Relaxed structures from a DFT study of the aqueous equilibrium [Ni(C4H5O6)(H2O)4]⁺ + H2O ⇌ [Ni(C4H4O6)(H2O)5] + H⁺; ligand, in any protonation state: L-tartrate

They can include metastable forms and fragments. Learned potentials proposed many of the starting structures.

A dissolved species (4 C, 15 H, 1 Ni and 11 O atoms, charge +1, triplet), relaxed in B3LYP-D4 in a continuum of water:
31
pbc="F F F"
Ni -1.983 0.491 0.156
O 4.595 0.171 0.617
C 4.011 -0.501 -0.207
O 4.569 -1.496 -0.889
C 2.541 -0.311 -0.571
O 2.049 0.903 -0.045
C 1.706 -1.532 -0.103
O 1.801 -1.696 1.295
C 0.256 -1.29 -0.544
O -0.025 -1.372 -1.758
O -0.537 -0.946 0.388
H 2.471 -0.247 -1.666
H 2.091 -2.431 -0.607
O -1.638 0.979 2.166
O -3.391 2.03 -0.025
O -2.358 -0.123 -1.797
O -3.527 -0.775 0.797
O -0.524 1.867 -0.453
H 5.5 -1.612 -0.618
H 2.18 0.92 0.918
H 0.982 -1.32 1.671
H -1.596 1.933 2.344
H -0.786 0.624 2.47
H -4.183 1.899 0.522
H -3.051 2.906 0.221
H -2.39 0.609 -2.433
H -1.525 -0.636 -2.001
H -3.375 -1.151 1.68
H -3.652 -1.54 0.212
H -0.61 2.119 -1.386
H 0.399 1.53 -0.354

A dissolved species (4 C, 13 H, 1 Ni and 10 O atoms, charge +1, triplet), relaxed in B3LYP-D4 in a continuum of water:
28
pbc="F F F"
Ni -0.868 -0.675 0.812
O 3.172 0.796 -1.562
C 2.457 0.537 -0.482
O 2.825 -0.287 0.337
C 1.18 1.371 -0.328
O 0.412 0.984 0.79
C 0.289 1.345 -1.587
O 1.009 1.982 -2.628
C -0.157 -0.062 -2.049
O -0.626 -0.867 -1.185
O -0.045 -0.304 -3.264
H 1.511 2.416 -0.2
H -0.625 1.913 -1.34
O -2.175 -2.302 0.832
O 0.762 -1.911 1.236
O -1.06 -0.417 2.877
O -2.524 0.576 0.504
H -2.268 -2.706 -0.047
H -0.749 -1.177 3.395
H -3.124 0.644 1.265
H 0.788 -2.701 0.674
H 0.81 1.459 -3.434
H 1.58 -1.409 1.018
H -1.894 -3.026 1.415
H -2.268 1.491 0.3
H -1.96 -0.239 3.194
H 0.88 1.168 1.621
H 2.668 1.402 -2.166

A dissolved species (4 C, 15 H, 1 Ni and 11 O atoms, charge +1, triplet), relaxed in B3LYP-D4 in a continuum of water:
31
pbc="F F F"
Ni -1.801 0.354 0.027
O 2.213 1.407 -0.587
C 2.84 0.627 0.11
O 3.315 0.934 1.307
C 3.123 -0.821 -0.295
O 3.278 -0.938 -1.686
C 1.986 -1.758 0.233
O 1.952 -1.791 1.636
C 0.648 -1.302 -0.363
O 0.51 -1.372 -1.608
O -0.187 -0.826 0.46
H 4.057 -1.141 0.186
H 2.22 -2.761 -0.157
O -1.783 0.897 2.055
O -3.426 1.632 -0.331
O -1.88 -0.307 -1.944
O -3.169 -1.158 0.527
O -0.56 1.964 -0.469
H 3.064 1.848 1.546
H 2.389 -0.992 -2.091
H 1.165 -1.285 1.913
H -2.063 1.813 2.22
H -0.902 0.824 2.457
H -4.256 1.318 0.064
H -3.31 2.536 0.003
H -1.914 0.417 -2.589
H -0.981 -0.729 -2.04
H -2.978 -1.585 1.378
H -3.186 -1.879 -0.124
H -0.76 2.329 -1.346
H 0.395 1.746 -0.494

A dissolved species (4 C, 13 H, 1 Ni and 10 O atoms, charge +1, triplet), relaxed in B3LYP-D4 in a continuum of water:
28
pbc="F F F"
Ni -0.011 -1.427 -0.87
O -1.317 -1.071 0.651
C -1.336 0.1 1.123
O -1.954 0.44 2.161
C -0.542 1.194 0.395
O 0.125 0.64 -0.732
C 0.512 1.849 1.348
O 1.627 2.271 0.604
C -0.09 3.014 2.145
O -1.172 2.766 2.843
O 0.434 4.115 2.12
H -1.256 1.955 0.042
H 0.86 1.092 2.071
O -1.497 -1.221 -2.336
O 1.37 -1.625 -2.417
O 1.543 -1.657 0.523
O -0.306 -3.482 -0.834
H 0.994 1.086 -0.811
H 1.572 3.235 0.474
H -1.543 1.824 2.655
H -1.77 -0.296 -2.454
H -2.314 -1.701 -2.122
H 1.083 -1.22 -3.252
H 2.239 -1.234 -2.226
H 2.289 -2.195 0.211
H 1.932 -0.809 0.792
H -0.344 -3.895 -1.713
H -1.129 -3.748 -0.391

A dissolved species with 12 outer waters (4 C, 39 H, 1 Ni and 23 O atoms, charge +1, triplet), relaxed in B3LYP-D4 in a continuum of water:
67
pbc="F F F"
Ni -1.637 0.388 -0.722
O 4.712 -0.043 -0.069
C 4.228 -0.818 -0.882
O 4.832 -1.894 -1.328
C 2.821 -0.639 -1.444
O 2.278 0.605 -1.05
C 1.943 -1.851 -1.022
O 2.042 -2.136 0.355
C 0.505 -1.54 -1.46
O 0.208 -1.631 -2.67
O -0.271 -1.13 -0.541
H 2.882 -0.631 -2.543
H 2.301 -2.731 -1.573
O -0.952 1.119 1.139
O -2.992 2.017 -0.721
O -2.129 -0.317 -2.653
O -3.089 -0.819 0.191
O -0.208 1.676 -1.631
H 5.61 -2.146 -0.713
H 2.307 0.687 -0.082
H 1.602 -1.436 0.9
H -0.767 2.076 1.039
H -0.103 0.693 1.44
H -3.64 1.862 0.016
H -2.468 2.802 -0.442
H -2.024 0.424 -3.299
H -1.336 -0.899 -2.816
H -2.623 -1.49 0.76
H -3.587 -1.323 -0.502
H -0.428 1.819 -2.579
H 0.702 1.302 -1.577
O -1.517 1.949 -4.04
H -2.353 2.455 -3.874
H -1.327 2.021 -4.987
O 3.785 0.247 2.562
H 4.119 0.349 1.647
H 4.19 0.963 3.074
O -0.784 -1.14 3.899
H -0.775 -1.517 4.791
H -1.44 -0.403 3.913
O -4.244 -1.937 -1.998
H -3.606 -1.354 -2.468
H -5.121 -1.578 -2.203
O 1.131 -0.246 2.109
H 0.644 -0.606 2.883
H 2.021 0.042 2.416
O -0.942 3.704 0.062
H -0.675 4.635 0.096
H -0.437 3.286 -0.668
O -4.578 1.175 1.342
H -4.064 1.313 2.162
H -4.22 0.318 1.016
O 4.24 -2.575 2.093
H 3.525 -2.536 1.421
H 4.22 -1.678 2.481
O -3.871 2.971 -3.179
H -3.674 2.655 -2.267
H -3.986 3.93 -3.096
O -2.515 0.98 3.395
H -1.961 1.099 2.584
H -2.336 1.761 3.941
O -1.468 -2.491 1.557
H -1.23 -2.092 2.423
H -0.794 -2.154 0.931
O 6.455 -2.734 0.491
H 5.73 -2.688 1.169
H 7.139 -2.119 0.801

A dissolved species with 12 outer waters (4 C, 37 H, 1 Ni and 22 O atoms, charge +1, triplet), relaxed in B3LYP-D4 in a continuum of water:
64
pbc="F F F"
Ni -0.229 -0.432 0.227
O -1.106 -0.15 2.083
C -1.006 0.995 2.607
O -1.513 1.304 3.714
C -0.214 2.077 1.855
O 0.356 1.495 0.708
C 0.9 2.67 2.772
O 1.943 3.169 1.965
C 0.408 3.787 3.705
O -0.658 3.561 4.425
O 1.035 4.835 3.772
H -0.92 2.873 1.564
H 1.29 1.865 3.422
O -1.985 0.282 -0.698
O 0.707 -0.357 -1.654
O 1.545 -1.11 1.106
O -0.781 -2.425 0.068
H 0.64 2.155 0.022
H 2.233 4.016 2.355
H -1.075 2.636 4.203
H -1.722 0.907 -1.411
H -2.51 -0.434 -1.165
H 0.205 0.27 -2.224
H 1.618 0.052 -1.565
H 1.99 -1.798 0.554
H 2.206 -0.388 1.217
H -0.539 -2.83 -0.781
H -1.735 -2.653 0.223
O -1.858 -3.103 -3.515
H -2.123 -4.035 -3.508
H -0.945 -3.094 -3.145
O 3.1 0.796 -1.433
H 3.289 0.859 -0.467
H 3.683 0.066 -1.755
O -3.47 -1.59 -1.872
H -2.905 -2.134 -2.473
H -3.596 -2.154 -1.078
O 2.701 -2.968 -0.556
H 1.992 -3.134 -1.221
H 2.937 -3.835 -0.192
O 1.255 2.923 -1.355
H 2.029 2.355 -1.557
H 1.594 3.827 -1.274
O -3.725 -1.068 2.417
H -2.764 -0.894 2.505
H -4.027 -0.272 1.92
O 0.744 -2.898 -2.516
H 1.246 -3.05 -3.332
H 0.775 -1.919 -2.354
O -0.784 1.715 -2.696
H -1.037 1.993 -3.589
H -0.115 2.359 -2.369
O 4.543 -1.465 -1.999
H 3.942 -2.076 -1.51
H 4.556 -1.798 -2.909
O 3.4 0.952 1.285
H 4.26 0.876 1.724
H 3.016 1.815 1.568
O -3.396 -2.938 0.531
H -3.613 -2.304 1.271
H -3.693 -3.815 0.817
O -4.021 1.256 0.917
H -4.784 1.391 0.336
H -3.287 0.986 0.315
